Relaxed point defects in InAl7N8 (Cm)

Each is one defect in a periodic cell, named by the atoms that it adds and removes. Nearby atoms may have rearranged, and its site needn't be the most stable one. Unless it was free, the lattice is the bulk crystal's, which may come from another functional.

One interstitial Co atom (Al28CoIn4N32, charge +3), relaxed in r2SCAN:
65
Lattice="-5.0701 6.3142 5.477 5.0701 6.3142 -5.477 -5.1003 6.3142 -5.4801" pbc="T T T"
Al 0.025 11.083 -8.186
N -0.784 9.47 -7.501
Al -2.489 12.644 -7.322
N -0.593 12.627 -7.311
Al -2.605 15.785 -7.339
Al -2.735 9.472 -7.082
Al -0.07 6.346 -5.473
N 1.877 6.422 -5.529
In 0.003 9.47 -5.481
N 2.104 9.471 -5.514
N -2.984 12.626 -5.485
Al -0.07 12.595 -5.474
Al -5.038 15.784 -5.532
N -3.138 15.784 -5.482
N -3.221 9.471 -5.34
Al -2.516 14.209 -4.557
N -0.689 7.796 -4.487
Al -2.559 7.879 -4.482
Al 2.536 7.926 -4.539
N -5.762 7.978 -4.461
N -5.762 10.963 -4.461
Al -2.559 11.062 -4.481
N -0.689 11.145 -4.487
N -5.821 14.38 -4.45
N -5.821 17.189 -4.451
N -3.164 4.707 -2.76
N 1.975 4.682 -2.775
Al -0.004 7.872 -2.751
Al -0.004 11.069 -2.75
N -3.164 14.235 -2.76
Al -0.015 4.734 -2.746
Al -5.089 7.912 -2.721
N -3.173 7.905 -2.675
N 1.904 7.863 -2.74
Al -5.089 11.029 -2.721
N -3.173 11.035 -2.675
Al -5.044 14.172 -2.708
N -0.685 6.304 -1.974
N -5.785 9.47 -1.971
N -0.685 12.636 -1.974
Al -2.48 3.156 -1.856
Al -2.583 6.284 -1.873
Al -2.583 12.657 -1.873
N -0.54 3.156 -1.817
Al -2.458 9.47 -1.832
N -0.556 9.47 -1.837
Al -7.559 12.61 -1.845
N -5.663 12.627 -1.834
N -3.194 6.205 -0.052
In 0.017 6.301 -0.023
In -5.084 9.47 -0.024
N -8.055 12.629 -0.009
Al -0.062 3.156 0.067
N -2.912 9.47 0.084
Al -2.654 7.687 0.814
Al -2.654 11.254 0.814
Al -2.534 4.701 0.938
Al -7.586 11.046 0.92
N -5.699 7.771 0.988
N -5.699 11.17 0.988
Co -1.828 9.47 1.824
N -3.166 4.763 2.737
Al -5.084 7.893 2.731
N -3.093 7.946 2.702
In -5.053 6.326 5.454

One interstitial Co atom (Al28CoIn4N32, charge +1, atomic moments summing to 2 μB), loosely relaxed in r2SCAN:
65
Lattice="-5.0701 6.3142 5.477 5.0701 6.3142 -5.477 -5.1003 6.3142 -5.4801" pbc="T T T"
Al -0.101 11.166 -8.12
N -0.683 9.471 -7.449
Al -2.599 9.472 -7.3
Al -2.528 12.654 -7.296
N -0.613 12.699 -7.256
Al -2.601 15.785 -7.328
N -2.965 6.323 -5.473
N -3.138 9.471 -5.453
In 0.03 9.471 -5.475
N 2.134 9.471 -5.454
In -5.066 12.625 -5.488
N -2.964 12.62 -5.473
N -3.148 15.786 -5.503
Al -0.002 6.297 -5.425
N 1.946 6.304 -5.447
Al -5.088 9.471 -5.434
N -0.649 7.773 -4.489
Al -2.526 7.894 -4.532
Al 2.562 7.89 -4.522
N -5.733 8 -4.468
N -5.732 10.942 -4.468
Al -2.526 11.048 -4.532
N -0.649 11.17 -4.489
Al -2.484 14.164 -4.545
N -5.712 14.326 -4.455
N -5.712 17.245 -4.455
Co -4.107 15.786 -3.652
Al -0.001 7.865 -2.755
Al -0.001 11.078 -2.755
N -3.172 4.757 -2.683
Al 0.015 4.751 -2.711
N 1.937 4.757 -2.706
Al -5.086 7.93 -2.73
N -3.177 7.909 -2.725
N 1.906 7.879 -2.723
Al -5.086 11.013 -2.73
N -3.177 11.033 -2.725
N -3.172 14.186 -2.683
Al -5.172 14.09 -2.642
N -0.692 6.319 -1.963
N -5.783 9.471 -1.96
N -0.692 12.623 -1.962
Al -2.514 9.471 -1.863
N -0.604 9.471 -1.904
Al -2.439 3.157 -1.774
N -0.541 3.157 -1.806
Al -2.575 6.338 -1.819
Al -7.599 12.602 -1.82
N -5.684 12.557 -1.779
Al -2.576 12.605 -1.819
Al -0.134 9.471 -0.118
N -3.124 6.324 0.03
In -5.037 9.471 -0.014
N -2.909 9.471 -0.006
In -10.136 12.632 -0.011
Al -5.072 6.332 0.052
Al -7.554 11.093 0.932
Al -2.508 4.738 0.955
N -5.697 7.795 1.026
Al -2.514 7.894 0.961
Al -2.514 11.048 0.96
N -5.697 11.148 1.025
N -3.164 4.749 2.754
Al -5.055 7.877 2.767
N -3.133 7.872 2.771

One interstitial Co atom (Al28CoIn4N32, charge -1), loosely relaxed in r2SCAN:
65
Lattice="-5.0701 6.3142 5.477 5.0701 6.3142 -5.477 -5.1003 6.3142 -5.4801" pbc="T T T"
Al -0.039 11 -8.212
N -0.747 9.476 -7.391
Al -2.478 12.544 -7.361
Al -2.633 9.464 -7.276
N -0.574 12.608 -7.327
Co -3.415 14.195 -6.239
N -2.985 6.348 -5.452
N 2.111 9.491 -5.471
N -2.87 12.494 -5.464
N -3.145 15.972 -5.477
In -5.091 18.899 -5.462
Al -0.041 6.32 -5.407
N 1.906 6.297 -5.442
N -3.185 9.447 -5.43
In 0.006 9.446 -5.443
Al -5.129 9.481 -5.433
Al -0.097 12.61 -5.438
Al 2.543 7.894 -4.553
Al -2.55 7.895 -4.495
N -5.754 7.994 -4.49
N -5.764 10.966 -4.472
Al -2.544 10.996 -4.499
N -5.785 17.209 -4.469
N -0.675 7.776 -4.416
N -0.669 11.134 -4.447
Al -2.502 14.136 -4.36
N -5.885 14.323 -4.38
N 1.916 7.897 -2.818
N -3.211 4.709 -2.707
N 1.875 4.714 -2.726
Al -0.042 4.754 -2.708
Al -5.123 7.908 -2.742
N -3.22 7.913 -2.708
N -3.206 11.04 -2.7
Al -5.099 11.063 -2.733
Al -0.042 11.069 -2.708
Al -5.145 14.227 -2.696
Al -0.02 7.868 -2.632
N -3.214 14.22 -2.631
N -0.809 6.275 -1.971
N -5.777 9.495 -2.001
Al -7.645 9.569 -1.904
N -0.737 12.629 -1.935
Al -2.513 3.174 -1.81
N -0.597 3.158 -1.801
Al -2.666 6.314 -1.818
Al -2.555 9.47 -1.811
N -0.667 9.512 -1.83
Al -7.599 12.644 -1.802
N -5.681 12.627 -1.785
Al -2.62 12.61 -1.791
N -3.211 6.317 0.029
In -0.028 6.368 0.001
Al -0.027 9.393 0.022
In -5.162 9.464 -0.011
N -3.041 9.459 0.009
Al -2.549 4.765 0.938
Al -2.561 11.015 0.947
Al -2.621 7.893 0.979
Al -7.615 11.093 0.97
N -5.739 11.165 1.025
N -5.709 7.77 1.07
N -3.188 4.806 2.737
Al -5.085 7.875 2.808
N -3.2 7.878 2.812

One interstitial Co atom (Al28CoIn4N32, charge -3), loosely relaxed in r2SCAN:
65
Lattice="-5.0701 6.3142 5.477 5.0701 6.3142 -5.477 -5.1003 6.3142 -5.4801" pbc="T T T"
Al -0.034 11.055 -8.129
N -0.751 9.481 -7.418
Al -2.634 9.466 -7.304
Al -2.527 12.649 -7.309
N -0.611 12.657 -7.279
Al -2.786 15.785 -7.298
In -0.003 9.401 -5.462
N -3.158 9.453 -5.469
In -5.058 12.568 -5.457
N -2.965 12.642 -5.494
N -3.326 15.78 -5.453
N 2.089 6.433 -5.411
Al -5.105 9.494 -5.401
N 2.105 9.5 -5.437
Al -2.56 7.832 -4.559
Al -2.515 11.056 -4.576
N -0.677 7.676 -4.527
Al 2.577 7.931 -4.488
N -5.72 8.041 -4.451
N -0.643 11.165 -4.55
Al -2.62 14.25 -4.545
N -5.746 10.931 -4.397
N -5.655 14.202 -4.397
N -5.676 17.32 -4.372
N -3.118 11.042 -2.86
Al -0.027 7.817 -2.786
N -3.193 7.86 -2.752
Al -0.05 11.078 -2.791
Al -0.074 4.752 -2.74
N 1.875 4.755 -2.659
N 1.85 7.838 -2.726
Al -5.131 7.96 -2.693
Al -5.11 14.211 -2.677
N -3.188 14.257 -2.695
N -3.235 4.711 -2.625
Al -5.107 11.02 -2.535
N -6.047 9.422 -2.037
N -0.513 9.446 -1.986
N -0.688 12.659 -2.031
N -0.729 6.315 -1.917
Al -2.433 9.387 -1.899
Al -2.56 12.665 -1.873
Al -2.51 3.167 -1.788
N -0.593 3.163 -1.776
Al -2.612 6.308 -1.811
Al -7.682 12.651 -1.838
N -5.832 12.713 -1.849
Co -3.486 10.956 -0.827
N -3.156 6.325 0.043
Al -5.112 6.366 0.03
N -2.264 9.383 -0.004
Al -0.299 9.445 0.037
In -5.15 9.546 -0.037
Al -5.108 12.412 -0.048
N -8.172 12.627 -0.026
In -0.113 12.651 -0.028
Al -2.519 4.747 0.993
N -5.804 7.816 0.997
Al -2.438 7.862 0.968
Al -7.81 11.04 0.966
Al -2.468 11.017 1.052
N -6.01 11.178 1.133
N -3.236 4.786 2.745
Al -5.106 7.925 2.712
N -3.214 7.918 2.728

One interstitial Co atom (Al28CoIn4N32, charge -2, atomic moments summing to 0.7 μB), loosely relaxed in r2SCAN:
65
Lattice="-5.0701 6.3142 5.477 5.0701 6.3142 -5.477 -5.1003 6.3142 -5.4801" pbc="T T T"
Al -0.032 11.045 -8.14
N -0.75 9.474 -7.421
Al -2.634 9.461 -7.294
Al -2.529 12.65 -7.304
N -0.614 12.643 -7.282
Al -2.755 15.783 -7.297
In -0.007 9.415 -5.466
N -3.167 9.456 -5.459
In -5.061 12.582 -5.457
N -2.964 12.651 -5.488
N -3.303 15.786 -5.457
N 2.003 6.443 -5.441
Al -5.116 9.484 -5.412
N 2.1 9.498 -5.449
Al -0.044 12.663 -5.446
Al -2.565 7.842 -4.554
Al -2.526 11.06 -4.573
Al -2.594 14.259 -4.555
N -0.686 7.704 -4.506
Al 2.556 7.929 -4.504
N -5.741 8.019 -4.467
N -0.655 11.162 -4.526
N -5.751 10.929 -4.413
N -5.692 14.224 -4.409
N -5.703 17.307 -4.385
Al -0.026 7.827 -2.769
N -3.208 7.86 -2.751
N -3.148 11.062 -2.848
Al -0.039 11.075 -2.775
Al -0.073 4.756 -2.718
N 1.857 7.847 -2.726
Al -5.14 7.93 -2.713
Al -5.107 14.214 -2.688
N -3.186 14.269 -2.72
N -3.228 4.714 -2.646
N 1.869 4.754 -2.649
Al -5.111 11.004 -2.59
N -5.998 9.416 -2.025
N -0.689 12.658 -2.023
N -0.734 6.321 -1.914
Al -2.443 9.374 -1.915
N -0.535 9.45 -1.945
Al -2.554 12.7 -1.898
Al -2.51 3.172 -1.798
N -0.592 3.159 -1.784
Al -2.617 6.306 -1.811
Al -7.648 12.636 -1.83
N -5.773 12.679 -1.837
Co -3.426 10.957 -0.815
N -3.164 6.311 0.041
N -2.42 9.377 0.007
Al -0.297 9.45 0.033
In -5.13 9.554 -0.039
Al -5.112 12.467 -0.005
N -8.141 12.622 -0.019
In -0.075 12.639 -0.031
Al -2.525 4.741 0.981
N -5.766 7.828 0.987
Al -2.467 7.841 0.978
Al -7.772 11.038 0.964
Al -2.479 11.026 1.082
N -5.958 11.176 1.124
N -3.219 4.776 2.749
Al -5.092 7.92 2.719
N -3.198 7.899 2.751

One interstitial Co atom (Al28CoIn4N32, atomic moments summing to 1 μB), loosely relaxed in r2SCAN:
65
Lattice="-5.0701 6.3142 5.477 5.0701 6.3142 -5.477 -5.1003 6.3142 -5.4801" pbc="T T T"
Al -0.042 11.01 -8.194
N -0.746 9.47 -7.405
Al -2.632 9.457 -7.28
Al -2.475 12.543 -7.333
N -0.583 12.616 -7.294
Co -3.491 14.321 -6.274
N -2.988 6.335 -5.458
In -0.007 9.454 -5.456
N 2.101 9.474 -5.462
N -2.945 12.543 -5.45
In -5.092 18.915 -5.464
Al -0.051 6.312 -5.422
N 1.894 6.297 -5.443
Al -5.133 9.468 -5.433
N -3.187 9.455 -5.435
Al -0.045 12.609 -5.431
N -3.207 15.949 -5.417
Al -2.558 7.895 -4.508
Al 2.534 7.878 -4.547
N -5.763 7.991 -4.473
N -5.763 10.948 -4.467
Al -2.549 11.005 -4.504
N -0.674 11.146 -4.456
N -0.686 7.776 -4.446
Al -2.463 14.106 -4.368
N -5.839 14.314 -4.401
N -5.81 17.256 -4.44
N 1.895 7.855 -2.787
N -3.214 4.708 -2.694
Al -0.042 4.737 -2.71
N 1.873 4.722 -2.703
Al -5.111 7.902 -2.735
N -3.211 7.907 -2.711
Al -0.059 7.853 -2.686
N -3.192 11.037 -2.705
Al -5.084 11.064 -2.735
Al -0.037 11.066 -2.712
Al -5.13 14.223 -2.698
N -3.202 14.207 -2.656
N -0.794 6.27 -1.98
N -5.752 9.494 -1.99
Al -7.595 9.587 -1.935
N -0.731 12.623 -1.936
N -0.598 3.147 -1.801
Al -2.514 3.162 -1.809
Al -2.655 6.31 -1.823
Al -2.544 9.466 -1.817
N -0.642 9.493 -1.825
Al -7.594 12.646 -1.808
N -5.677 12.623 -1.798
Al -2.614 12.605 -1.788
N -3.178 6.314 0.028
In -0.061 6.333 -0.014
In -5.125 9.465 -0.002
N -3.009 9.464 0.014
Al -0.11 9.466 0.06
Al -2.542 4.751 0.934
Al -2.593 7.891 0.978
Al -2.578 11.035 0.962
Al -7.622 11.097 0.99
N -5.745 11.155 1.022
N -5.692 7.765 1.057
N -3.18 4.801 2.734
Al -5.077 7.868 2.805
N -3.188 7.876 2.798

One interstitial Co atom (Al28CoIn4N32, charge +2, atomic moments summing to 1 μB), relaxed in r2SCAN:
65
Lattice="-5.0701 6.3142 5.477 5.0701 6.3142 -5.477 -5.1003 6.3142 -5.4801" pbc="T T T"
Al 0.016 11.086 -8.211
N -0.775 9.47 -7.505
Al -2.501 12.643 -7.317
N -0.595 12.629 -7.313
Al -2.604 15.785 -7.328
Al -2.752 9.47 -7.127
N -2.969 6.319 -5.48
Al -0.072 6.342 -5.472
N 1.875 6.413 -5.518
In -0.003 9.47 -5.502
N 2.1 9.471 -5.511
N -2.968 12.622 -5.481
Al -0.072 12.599 -5.472
Al -5.054 15.785 -5.514
N -3.14 15.785 -5.476
N -3.214 9.47 -5.36
Al -2.523 14.208 -4.554
N -0.682 7.8 -4.486
Al -2.553 7.883 -4.489
Al 2.535 7.926 -4.536
N -5.763 7.988 -4.464
N -5.762 10.953 -4.464
Al -2.553 11.057 -4.489
N -0.682 11.141 -4.486
N -5.772 14.313 -4.49
N -5.772 17.256 -4.491
N -3.166 4.708 -2.753
N -3.166 14.233 -2.753
Al -0.018 4.749 -2.744
N 1.929 4.737 -2.741
Al -5.094 7.914 -2.724
N -3.178 7.909 -2.682
Al -0.007 7.876 -2.747
N 1.904 7.874 -2.734
Al -5.094 11.027 -2.724
N -3.178 11.032 -2.682
Al -0.007 11.065 -2.747
Al -5.054 14.169 -2.734
N -0.704 6.312 -1.979
N -5.783 9.47 -1.96
N -0.704 12.629 -1.979
Al -2.483 3.156 -1.853
Al -2.591 6.29 -1.865
Al -2.591 12.651 -1.865
N -0.548 3.156 -1.82
Al -2.462 9.47 -1.821
N -0.56 9.47 -1.836
Al -7.571 12.612 -1.84
N -5.665 12.626 -1.836
N -3.195 6.214 -0.04
In 0.032 6.287 -0.035
In -5.06 9.471 -0.015
Al -0.059 3.156 0.063
N -2.897 9.47 0.084
Al -2.535 4.701 0.941
Al -2.618 7.683 0.852
Al -7.593 11.047 0.923
Al -2.618 11.258 0.851
N -5.708 7.774 0.986
N -5.708 11.167 0.987
Co -1.804 9.47 1.811
N -3.167 4.754 2.743
Al -5.089 7.877 2.733
N -3.142 7.889 2.736
In -5.038 6.339 5.442
